Relaxed crystal structures

Ni6SbTe2 (I4mm), relaxed in r2SCAN:
{"group": "I4mm", "cell": {"a": 3.79, "c": 18.967}, "sites": [["Ni", "2a", 0, 0, 0], ["Ni", "2a", 0, 0, 0.3085], ["Ni", "4b", 0, 0.5, 0.0922], ["Ni", "4b", 0, 0.5, 0.4062], ["Sb", "2a", 0, 0, 0.4986], ["Te", "2a", 0, 0, 0.1763], ["Te", "2a", 0, 0, 0.8161]]}

V6NiSb (Pm-3), relaxed in r2SCAN:
{"group": "Pm-3", "cell": {"a": 4.797}, "sites": [["Ni", "1a", 0, 0, 0], ["Sb", "1b", 0.5, 0.5, 0.5], ["V", "6f", 0.2359, 0, 0.5]]}

OsTe2 (Pa-3), no spin, relaxed in r2SCAN:
{"group": "Pa-3", "cell": {"a": 6.441}, "sites": [["Os", "4a", 0, 0, 0], ["Te", "8c", 0.3729, 0.3729, 0.3729]]}

Nb6SbTe (Pm-3), relaxed in r2SCAN:
{"group": "Pm-3", "cell": {"a": 5.272}, "sites": [["Sb", "1a", 0, 0, 0], ["Te", "1b", 0.5, 0.5, 0.5], ["Nb", "6f", 0.25, 0, 0.5]]}

V6SbTe (Pm-3), relaxed in r2SCAN:
{"group": "Pm-3", "cell": {"a": 4.893}, "sites": [["Sb", "1a", 0, 0, 0], ["Te", "1b", 0.5, 0.5, 0.5], ["V", "6f", 0.2506, 0, 0.5]]}

ZrNi4Sb (F-43m), relaxed in r2SCAN:
{"group": "F-43m", "cell": {"a": 6.884}, "sites": [["Zr", "4a", 0, 0, 0], ["Sb", "4c", 0.25, 0.25, 0.25], ["Ni", "16e", 0.6256, 0.6256, 0.6256]]}

ScNi4Sb (F-43m), relaxed in r2SCAN:
{"group": "F-43m", "cell": {"a": 6.852}, "sites": [["Sc", "4a", 0, 0, 0], ["Sb", "4c", 0.25, 0.25, 0.25], ["Ni", "16e", 0.6254, 0.6254, 0.6254]]}
